Relaxed surfaces of HgMg3Rh2 (C2/m)

Miller indices refer to the conventional cell with roughly a = 8.2 Å, b = 4.3 Å, c = 5.5 Å, beta = 97.0°. A slab's termination, or an adsorbate's site, needn't be the most stable one. Unless it was free, the lattice is the bulk crystal's, which may come from another functional.

A (001) slab (4 Hg, 12 Mg and 8 Rh atoms), relaxed in r2SCAN:
24
Lattice="4.6117 0 0 -0.5995 7.6101 0 0 0 25.3671" pbc="T T F"
Hg 4.515 0.081 7.343
Mg 4.041 2.799 8.202
Mg 1.603 6.316 8.176
Rh 1.86 1.343 8.964
Rh 3.94 5.298 9.118
Mg 1.695 3.916 9.767
Mg 4.179 0.237 10.014
Rh 4.031 2.78 10.909
Rh 1.397 6.491 10.898
Mg 1.749 1.485 11.587
Mg 3.702 5.35 11.697
Hg 1.404 4.072 12.59
Hg 4.016 0.364 12.777
Mg 1.119 6.696 13.67
Mg 3.671 2.951 13.78
Rh 1.389 1.657 14.458
Rh 3.423 5.555 14.469
Mg 1.241 4.199 15.353
Mg 3.726 0.521 15.6
Rh 0.881 6.748 16.249
Rh 3.56 3.093 16.403
Mg 1.379 1.637 17.166
Mg 3.218 5.731 17.191
Hg 0.906 4.355 18.024

A (001) slab with O added as an adsorbate (8 Hg, 24 Mg, 1 O and 16 Rh atoms), relaxed in r2SCAN with the first 26 atoms held:
49
Lattice="4.0121 7.6101 0 -5.2112 7.6101 0 0 0 25.3671" pbc="T T F"
Hg -0.697 7.691 6.093
Hg 3.915 7.691 6.093
Mg -3.009 6.316 6.926
Mg 1.603 6.316 6.926
Mg -0.57 2.799 6.952
Mg -1.17 10.409 6.952
Rh -3.351 8.953 7.714
Rh 1.26 8.953 7.714
Rh -0.672 5.298 7.868
Rh -1.271 12.909 7.868
Mg 1.695 3.916 8.517
Mg 1.095 11.526 8.517
Mg -1.032 7.847 8.764
Mg 3.58 7.847 8.764
Rh -3.214 6.491 9.648
Rh 1.397 6.491 9.648
Rh -0.58 2.78 9.659
Rh -1.18 10.39 9.659
Mg -3.462 9.095 10.337
Mg 1.15 9.095 10.337
Mg -0.91 5.35 10.447
Mg -1.509 12.96 10.447
Hg 1.404 4.072 11.34
Hg 0.804 11.682 11.34
Hg -1.195 7.974 11.527
Hg 3.417 7.974 11.527
Mg -3.476 6.7 12.406
Mg 1.132 6.689 12.368
Mg -1.532 10.547 12.539
Mg -0.93 2.95 12.56
Rh -1.166 5.545 13.212
Rh -3.798 9.26 13.206
Rh 0.826 9.264 13.188
Rh -1.798 13.154 13.228
Mg 1.216 4.176 14.1
Mg 0.66 11.795 14.097
Mg 3.168 8.155 14.343
Mg -1.465 8.136 14.417
Rh 1.117 6.672 14.91
Rh -3.735 6.722 14.96
Rh -1.109 3.124 15.231
Rh -1.703 10.757 15.16
Mg -3.848 9.177 15.906
Mg -1.3 5.829 16.019
O -0.398 7.567 16.027
Mg 0.702 9.187 15.985
Mg -1.893 13.294 15.959
Hg 0.463 11.912 16.73
Hg 1.003 4.182 16.791

A (001) slab with O added as an adsorbate (8 Hg, 24 Mg, 1 O and 16 Rh atoms), relaxed in r2SCAN with the first 26 atoms held:
49
Lattice="4.0121 7.6101 0 -5.2112 7.6101 0 0 0 25.3671" pbc="T T F"
Hg -0.697 7.691 6.093
Hg 3.915 7.691 6.093
Mg -3.009 6.316 6.926
Mg 1.603 6.316 6.926
Mg -0.57 2.799 6.952
Mg -1.17 10.409 6.952
Rh -3.351 8.953 7.714
Rh 1.26 8.953 7.714
Rh -0.672 5.298 7.868
Rh -1.271 12.909 7.868
Mg 1.695 3.916 8.517
Mg 1.095 11.526 8.517
Mg -1.032 7.847 8.764
Mg 3.58 7.847 8.764
Rh -3.214 6.491 9.648
Rh 1.397 6.491 9.648
Rh -0.58 2.78 9.659
Rh -1.18 10.39 9.659
Mg -3.462 9.095 10.337
Mg 1.15 9.095 10.337
Mg -0.91 5.35 10.447
Mg -1.509 12.96 10.447
Hg 1.404 4.072 11.34
Hg 0.804 11.682 11.34
Hg -1.195 7.974 11.527
Hg 3.417 7.974 11.527
Mg 1.131 6.683 12.439
Mg -1.529 10.566 12.44
Mg -0.938 2.962 12.528
Mg -3.5 6.696 12.456
Rh -3.841 9.285 13.197
Rh 0.816 9.253 13.184
Rh -1.79 13.136 13.247
Rh -1.161 5.574 13.251
Mg 0.673 11.812 14.084
Mg 1.208 4.189 14.177
Mg -1.516 8.162 14.246
Mg 3.134 8.088 14.434
Rh 0.809 6.766 15.046
Rh -1.615 10.857 14.965
Rh -1.137 2.977 15.138
Rh -3.79 6.68 15.074
Mg -3.599 9.265 15.906
Mg 0.538 9.316 15.929
Mg -2.042 13.242 15.993
O -1.515 8.999 16.195
Hg -2.937 4.625 16.713
Hg 0.207 4.723 16.74
Mg -1.487 7.076 16.681

A (001) slab with CO added as an adsorbate (1 C, 8 Hg, 24 Mg, 1 O and 16 Rh atoms), relaxed in r2SCAN with the first 26 atoms held:
50
Lattice="4.0121 7.6101 0 -5.2112 7.6101 0 0 0 25.3671" pbc="T T F"
Hg -0.697 7.691 6.093
Hg 3.915 7.691 6.093
Mg -3.009 6.316 6.926
Mg 1.603 6.316 6.926
Mg -0.57 2.799 6.952
Mg -1.17 10.409 6.952
Rh -3.351 8.953 7.714
Rh 1.26 8.953 7.714
Rh -0.672 5.298 7.868
Rh -1.271 12.909 7.868
Mg 1.695 3.916 8.517
Mg 1.095 11.526 8.517
Mg -1.032 7.847 8.764
Mg 3.58 7.847 8.764
Rh -3.214 6.491 9.648
Rh 1.397 6.491 9.648
Rh -0.58 2.78 9.659
Rh -1.18 10.39 9.659
Mg -3.462 9.095 10.337
Mg 1.15 9.095 10.337
Mg -0.91 5.35 10.447
Mg -1.509 12.96 10.447
Hg 1.404 4.072 11.34
Hg 0.804 11.682 11.34
Hg -1.195 7.974 11.527
Hg 3.417 7.974 11.527
Mg -3.494 6.686 12.41
Mg -1.514 10.557 12.447
Mg -0.932 2.944 12.49
Mg 1.105 6.706 12.464
Rh -1.227 5.532 13.222
Rh -3.796 9.26 13.196
Rh 0.802 9.301 13.217
Rh -1.758 13.151 13.237
Mg 1.235 4.223 14.107
Mg -1.414 8.081 14.342
Mg 0.591 11.829 14.261
Mg 3.107 8.097 14.356
Rh -1.662 10.632 15.009
Rh -1.003 3.08 15.074
Rh 0.9 6.723 15.073
Rh -3.713 6.823 15.167
Mg -1.439 5.613 15.887
Mg -3.918 9.345 15.873
Mg 0.854 9.301 15.9
Mg -1.893 13.202 15.904
Hg 0.836 4.446 16.835
C -3.603 6.796 16.995
Hg -1.589 10.549 17.636
O -3.547 6.782 18.165
